Relaxed structures from a DFT study of the reaction Co* + SiCl4(g) → [1 Si in Co's place, with 2 Cl adsorbed]* + CoCl2(g) at a top Co atom (originally bonded to 5 O) on bare CoO(100)

They can include metastable forms and reference structures, such as a clean host or a free molecule. Learned potentials proposed many of the starting structures, and made any amorphous part.

A slab (Cl2Co63O64Si, net moment 3 μB), relaxed in r2SCAN+rVV10 with the first 32 atoms held:
130
Lattice="11.9444 0 0 2.9861 11.9028 0 0 0 25" pbc="T T F"
Co 1.493 1.45 6.023
Co 4.479 1.45 6.024
Co 7.465 1.45 6.023
Co 10.451 1.45 6.024
O 2.986 2.96 6
O 5.972 2.96 6
O 8.958 2.96 6
O 11.944 2.96 6
Co 1.493 4.425 6.023
Co 4.479 4.425 6.024
Co 7.465 4.425 6.024
Co 10.452 4.425 6.024
O 2.986 5.935 6
O 5.972 5.935 6
O 8.958 5.935 6
O 11.944 5.935 6
Co 4.479 7.401 6.023
Co 7.465 7.401 6.024
Co 10.451 7.401 6.024
Co 13.438 7.401 6.024
O 2.986 8.911 6
O 5.972 8.911 6
O 8.958 8.911 6
O 11.944 8.911 6
Co 4.479 10.377 6.023
Co 7.465 10.377 6.024
Co 10.451 10.377 6.023
Co 13.438 10.377 6.024
O 2.986 11.887 6
O 5.972 11.887 6
O 8.958 11.887 6
O 11.944 11.887 6
Co 0.005 0.023 8.112
Co 2.989 0.025 8.111
Co 5.969 0.021 8.101
Co 8.965 0.025 8.099
O 1.489 1.521 8.133
O 4.48 1.518 8.115
O 7.461 1.51 8.115
O 10.459 1.512 8.13
Co 2.993 2.992 8.1
Co 5.977 2.997 8.099
Co 8.953 2.994 8.103
Co 11.941 2.985 8.12
O 1.49 4.49 8.106
O 4.478 4.505 8.113
O 7.461 4.485 8.121
O 10.468 4.469 8.114
Co 2.988 5.978 8.07
Co 5.977 5.975 8.11
Co 8.954 5.97 8.089
Co 11.935 5.974 8.101
O 4.47 7.478 8.117
O 7.438 7.478 8.111
O 10.451 7.46 8.115
O 13.442 7.459 8.117
Co 8.966 8.948 8.099
Co 11.941 8.95 8.095
Co 2.982 8.964 8.092
Co 5.973 8.966 8.116
O 4.485 10.444 8.135
O 7.466 10.442 8.128
O 10.46 10.448 8.106
O 13.442 10.442 8.113
O 8.944 5.969 10.148
O 2.995 0.035 10.22
O 8.972 0.005 10.211
O 11.945 0.013 10.232
O 5.972 0.053 10.211
Co 4.485 1.518 10.233
Co 7.476 1.503 10.222
O 3.017 3.005 10.198
O 5.964 3.026 10.223
O 8.926 2.967 10.203
Co 1.459 4.436 10.166
Co 4.532 4.485 10.223
Co 10.437 4.483 10.193
O 5.947 5.999 10.248
O 11.963 5.97 10.21
Co 4.534 7.507 10.193
Co 7.486 7.479 10.193
Co 13.41 7.461 10.205
O 2.961 8.936 10.19
O 11.961 8.949 10.193
O 9.011 8.974 10.181
Co 13.441 10.441 10.226
Co 10.451 10.457 10.208
Co 1.495 1.516 10.255
Co 10.453 1.513 10.254
O 11.939 2.985 10.322
Co 7.446 4.523 10.254
O 3.007 5.952 10.272
Co 10.47 7.43 10.252
O 5.982 8.975 10.288
Co 4.493 10.437 10.256
Co 7.476 10.436 10.251
Si 2.973 5.98 12.006
O 10.285 4.547 12.175
O 1.799 4.696 12.155
O 4.128 7.269 12.175
O 7.629 7.524 12.175
Co 11.859 9.019 12.236
Co 0.021 0.015 12.327
Co 8.967 0.043 12.323
Co 2.999 0.093 12.32
Co 5.975 0.092 12.33
O 1.525 1.539 12.344
O 7.502 1.523 12.334
Co 6.076 2.98 12.294
Co 3.005 3.07 12.325
Co 8.961 3.054 12.305
O 4.242 4.817 12.349
Co 8.926 6.022 12.289
O 13.637 7.139 12.29
O 10.565 7.497 12.329
Co 2.964 8.921 12.269
Co 9.004 8.994 12.305
O 13.42 10.357 12.336
O 4.484 10.452 12.328
O 7.492 10.536 12.326
O 10.429 10.507 12.32
O 10.444 1.46 12.361
O 4.516 1.633 12.35
O 7.35 4.525 12.361
Co 11.892 2.926 12.495
Co 11.958 5.818 12.502
Co 5.929 6.129 12.511
Co 6.047 9.053 12.505
Cl 12.026 4.214 14.43
Cl 5.878 7.715 14.42

A slab (Cl2Co63O64Si, net moment 3 μB), relaxed in r2SCAN+rVV10 with the first 32 atoms held:
130
Lattice="11.9444 0 0 2.9861 11.9028 0 0 0 25" pbc="T T F"
Co 1.493 1.45 6.023
Co 4.479 1.45 6.024
Co 7.465 1.45 6.023
Co 10.451 1.45 6.024
O 2.986 2.96 6
O 5.972 2.96 6
O 8.958 2.96 6
O 11.944 2.96 6
Co 1.493 4.425 6.023
Co 4.479 4.425 6.024
Co 7.465 4.425 6.024
Co 10.452 4.425 6.024
O 2.986 5.935 6
O 5.972 5.935 6
O 8.958 5.935 6
O 11.944 5.935 6
Co 4.479 7.401 6.023
Co 7.465 7.401 6.024
Co 10.451 7.401 6.024
Co 13.438 7.401 6.024
O 2.986 8.911 6
O 5.972 8.911 6
O 8.958 8.911 6
O 11.944 8.911 6
Co 4.479 10.377 6.023
Co 7.465 10.377 6.024
Co 10.451 10.377 6.023
Co 13.438 10.377 6.024
O 2.986 11.887 6
O 5.972 11.887 6
O 8.958 11.887 6
O 11.944 11.887 6
Co 2.998 0.022 8.102
Co 5.966 0.03 8.105
Co 8.96 0.03 8.1
Co 11.945 0.019 8.103
O 1.492 1.524 8.124
O 4.48 1.525 8.122
O 7.463 1.524 8.125
O 10.451 1.516 8.127
Co 2.997 2.994 8.116
Co 5.973 3 8.109
Co 8.956 3 8.113
Co 11.938 2.986 8.118
O 1.495 4.491 8.109
O 4.481 4.499 8.124
O 7.462 4.487 8.135
O 10.459 4.467 8.124
Co 2.993 5.976 8.069
Co 5.974 5.966 8.121
Co 8.961 5.96 8.105
Co 11.929 5.97 8.086
O 4.478 7.472 8.115
O 7.445 7.457 8.125
O 10.44 7.463 8.106
O 13.437 7.457 8.102
Co 2.987 8.966 8.081
Co 5.981 8.957 8.115
Co 8.961 8.951 8.092
Co 11.935 8.956 8.086
O 4.495 10.44 8.125
O 7.473 10.436 8.119
O 13.432 10.44 8.103
O 10.456 10.458 8.108
O 3.022 0.005 10.19
O 8.962 0.03 10.215
O 5.968 0.063 10.216
Co 1.503 1.496 10.212
Co 7.474 1.513 10.23
O 3.006 3.021 10.245
O 5.962 3.022 10.242
O 8.948 3.003 10.242
Co 1.471 4.426 10.156
O 8.985 5.94 10.196
O 11.941 5.994 10.165
Co 4.538 7.504 10.19
Co 7.497 7.458 10.204
Co 10.452 7.464 10.221
Co 13.422 7.496 10.161
O 2.966 8.947 10.164
O 9.006 8.974 10.177
O 11.953 8.967 10.186
Co 4.502 10.428 10.235
Co 7.481 10.431 10.243
Co 13.434 10.446 10.215
Co 10.442 10.473 10.21
O 14.908 11.894 10.193
Co 4.466 1.531 10.264
Co 10.457 1.51 10.253
O 11.94 2.981 10.296
Co 4.498 4.468 10.264
Co 7.447 4.52 10.27
Co 10.471 4.47 10.253
O 3.007 5.973 10.258
O 5.939 5.973 10.281
O 6 8.949 10.277
Si 2.938 6.007 11.992
O 1.676 4.814 12.121
O 1.517 1.376 12.198
O 13.635 7.238 12.24
O 4.123 7.265 12.172
O 7.646 7.487 12.18
Co 11.862 9.056 12.232
Co 8.968 0.047 12.337
Co 3.012 0.055 12.296
Co 5.954 0.096 12.344
Co 6.056 2.962 12.303
Co 8.951 3.012 12.318
O 10.452 4.502 12.338
Co 8.969 5.998 12.309
Co 11.931 5.993 12.284
O 10.56 7.519 12.318
Co 2.982 8.946 12.257
Co 8.98 9 12.301
O 4.488 10.384 12.297
O 13.413 10.389 12.334
O 7.494 10.514 12.334
O 10.421 10.509 12.316
Co 3.01 11.898 12.299
O 7.499 1.513 12.365
O 10.445 1.481 12.367
O 4.504 1.634 12.383
O 7.385 4.495 12.368
O 4.14 4.808 12.375
Co 11.891 2.936 12.517
Co 2.854 3.069 12.529
Co 5.905 6.102 12.505
Co 6.046 9.012 12.497
Cl 1.276 3.142 14.445
Cl 5.887 7.663 14.414

A slab (Cl2Co63O64Si, net moment 3 μB), relaxed in r2SCAN+rVV10 with the first 32 atoms held:
130
Lattice="11.9444 0 0 2.9861 11.9028 0 0 0 25" pbc="T T F"
Co 1.493 1.45 6.023
Co 4.479 1.45 6.024
Co 7.465 1.45 6.023
Co 10.451 1.45 6.024
O 2.986 2.96 6
O 5.972 2.96 6
O 8.958 2.96 6
O 11.944 2.96 6
Co 1.493 4.425 6.023
Co 4.479 4.425 6.024
Co 7.465 4.425 6.024
Co 10.452 4.425 6.024
O 2.986 5.935 6
O 5.972 5.935 6
O 8.958 5.935 6
O 11.944 5.935 6
Co 4.479 7.401 6.023
Co 7.465 7.401 6.024
Co 10.451 7.401 6.024
Co 13.438 7.401 6.024
O 2.986 8.911 6
O 5.972 8.911 6
O 8.958 8.911 6
O 11.944 8.911 6
Co 4.479 10.377 6.023
Co 7.465 10.377 6.024
Co 10.451 10.377 6.023
Co 13.438 10.377 6.024
O 2.986 11.887 6
O 5.972 11.887 6
O 8.958 11.887 6
O 11.944 11.887 6
Co 2.994 0.027 8.098
Co 5.967 0.022 8.105
Co 8.957 0.015 8.106
Co 11.939 0.02 8.092
O 1.487 1.514 8.105
O 4.494 1.531 8.116
O 7.461 1.515 8.127
O 10.442 1.511 8.105
Co 2.98 2.985 8.092
Co 5.98 2.99 8.119
Co 8.957 2.995 8.098
Co 11.933 2.99 8.09
O 1.491 4.501 8.095
O 4.473 4.496 8.117
O 7.45 4.483 8.122
O 10.451 4.489 8.116
Co 2.985 5.985 8.07
Co 5.978 5.977 8.114
Co 8.962 5.98 8.1
Co 11.94 5.985 8.088
O 4.483 7.465 8.137
O 7.458 7.466 8.135
O 10.457 7.478 8.111
O 13.451 7.474 8.111
Co 5.982 8.95 8.132
Co 8.952 8.946 8.108
Co 2.993 8.958 8.115
Co 11.95 8.958 8.093
O 4.487 10.43 8.124
O 7.461 10.436 8.128
O 10.448 10.439 8.114
O 13.446 10.431 8.128
O 5.964 0.035 10.21
O 3.003 0.067 10.179
O 11.909 0.057 10.176
Co 1.477 1.491 10.223
Co 4.484 1.529 10.243
Co 7.461 1.518 10.249
Co 10.425 1.493 10.213
O 2.959 3.006 10.174
O 8.986 2.976 10.194
O 11.943 3.006 10.2
Co 1.46 4.454 10.161
Co 4.529 4.473 10.192
Co 7.496 4.494 10.201
Co 10.465 4.504 10.233
O 5.975 5.96 10.237
O 9.014 6 10.184
O 11.98 6.004 10.187
Co 4.511 7.489 10.225
Co 10.469 7.478 10.222
Co 13.442 7.525 10.229
O 8.964 8.949 10.217
O 11.962 8.954 10.208
Co 4.482 10.449 10.204
Co 7.445 10.444 10.25
Co 10.426 10.457 10.214
O 11.926 11.898 10.211
O 5.972 2.997 10.321
O 2.929 5.987 10.272
Co 7.46 7.445 10.283
O 3.002 8.931 10.275
O 5.975 8.955 10.312
Co 13.466 10.431 10.262
Si 2.962 5.944 12.006
O 4.099 4.642 12.178
O 7.636 4.575 12.179
O 1.664 4.756 12.221
O 4.282 7.051 12.205
O 4.443 10.638 12.167
Co 8.941 0.049 12.318
Co 11.898 0.032 12.321
Co 2.955 0.081 12.324
Co 5.936 0.077 12.327
O 10.412 1.489 12.326
Co 11.854 2.942 12.26
Co 2.942 3.009 12.275
Co 8.934 3.054 12.308
O 10.551 4.496 12.333
Co 11.974 6.026 12.298
Co 9 6.053 12.31
O 10.548 7.519 12.337
Co 8.94 9.005 12.307
Co 11.857 9.084 12.262
O 13.402 10.387 12.341
O 7.461 10.503 12.326
O 10.392 10.492 12.324
O 4.447 1.531 12.351
O 7.484 1.517 12.352
O 1.443 1.621 12.358
O 1.817 7.215 12.353
O 7.5 7.509 12.356
Co 6.001 2.937 12.488
Co 5.937 5.798 12.498
Co 3.157 8.895 12.499
Co 6.056 9.006 12.494
Cl 5.888 4.235 14.418
Cl 4.7 8.88 14.406

A slab (Cl2Co63O64Si, net moment 3 μB), relaxed in r2SCAN+rVV10 with the first 32 atoms held:
130
Lattice="11.9444 0 0 2.9861 11.9028 0 0 0 25" pbc="T T F"
Co 1.493 1.45 6.023
Co 4.479 1.45 6.024
Co 7.465 1.45 6.023
Co 10.451 1.45 6.024
O 2.986 2.96 6
O 5.972 2.96 6
O 8.958 2.96 6
O 11.944 2.96 6
Co 1.493 4.425 6.023
Co 4.479 4.425 6.024
Co 7.465 4.425 6.024
Co 10.452 4.425 6.024
O 2.986 5.935 6
O 5.972 5.935 6
O 8.958 5.935 6
O 11.944 5.935 6
Co 4.479 7.401 6.023
Co 7.465 7.401 6.024
Co 10.451 7.401 6.024
Co 13.438 7.401 6.024
O 2.986 8.911 6
O 5.972 8.911 6
O 8.958 8.911 6
O 11.944 8.911 6
Co 4.479 10.377 6.023
Co 7.465 10.377 6.024
Co 10.451 10.377 6.023
Co 13.438 10.377 6.024
O 2.986 11.887 6
O 5.972 11.887 6
O 8.958 11.887 6
O 11.944 11.887 6
Co 0.012 0.017 8.115
Co 2.991 0.022 8.14
Co 5.957 0.02 8.111
Co 8.955 0.016 8.092
O 1.51 1.52 8.136
O 4.466 1.522 8.131
O 7.457 1.513 8.122
O 10.456 1.502 8.113
Co 2.998 3.006 8.104
Co 5.974 3.001 8.102
Co 8.954 2.993 8.107
Co 11.944 2.985 8.086
O 1.501 4.495 8.103
O 4.486 4.504 8.123
O 7.46 4.484 8.144
O 10.454 4.469 8.104
Co 2.999 5.98 8.075
Co 5.977 5.976 8.124
Co 8.958 5.964 8.095
Co 11.937 5.971 8.08
O 7.46 7.447 8.13
O 4.462 7.457 8.123
O 10.446 7.461 8.104
O 13.447 7.456 8.107
Co 2.999 8.968 8.089
Co 5.976 8.962 8.093
Co 8.945 8.95 8.102
Co 11.94 8.953 8.083
O 10.446 10.443 8.109
O 13.443 10.439 8.112
O 4.489 10.472 8.131
O 7.462 10.464 8.127
O 5.98 8.974 10.13
O 5.942 0.042 10.22
O 8.95 0.004 10.193
O 11.937 0.024 10.241
Co 1.498 1.518 10.235
Co 4.486 1.53 10.24
Co 7.464 1.49 10.218
Co 10.441 1.478 10.213
O 5.974 3.026 10.22
O 8.981 2.974 10.216
O 11.944 2.991 10.197
O 3.01 3.062 10.215
Co 1.482 4.463 10.173
Co 10.464 4.473 10.206
O 9.006 5.935 10.178
O 11.967 5.962 10.163
Co 4.562 7.547 10.234
Co 7.457 7.49 10.246
Co 10.452 7.456 10.21
Co 13.431 7.498 10.17
O 11.95 8.94 10.169
O 2.975 8.955 10.176
O 8.981 8.95 10.188
Co 10.417 10.443 10.206
Co 13.433 10.44 10.218
Co 4.549 4.519 10.264
Co 7.47 4.52 10.278
O 3.001 5.973 10.306
O 5.951 5.994 10.285
Co 4.514 10.424 10.305
Co 7.431 10.413 10.305
O 2.978 0.067 10.351
Si 2.945 6.013 12.034
O 1.717 4.757 12.235
O 4.085 7.296 12.232
O 7.668 7.291 12.225
Co 11.828 9.023 12.221
Co 0.019 0.052 12.344
O 7.487 1.418 12.35
O 1.454 1.698 12.329
O 4.543 1.71 12.333
Co 8.96 2.915 12.322
Co 11.841 2.942 12.254
Co 6.125 2.958 12.282
Co 3.032 3.145 12.312
O 7.535 4.331 12.336
O 10.538 4.467 12.334
Co 9.013 5.888 12.273
Co 11.922 5.994 12.281
O 13.609 7.206 12.255
O 10.552 7.484 12.309
Co 8.863 8.894 12.305
Co 2.947 8.958 12.273
O 10.397 10.444 12.28
O 13.359 10.357 12.316
Co 11.926 11.878 12.314
Co 5.952 0.029 12.354
O 10.429 1.45 12.365
O 4.192 4.855 12.393
O 4.332 10.465 12.368
O 7.538 10.459 12.363
Co 2.994 0.353 12.459
Co 5.902 6.431 12.562
Co 5.937 9.844 13.381
Cl 5.892 7.891 14.531
Cl 5.957 11.734 14.727
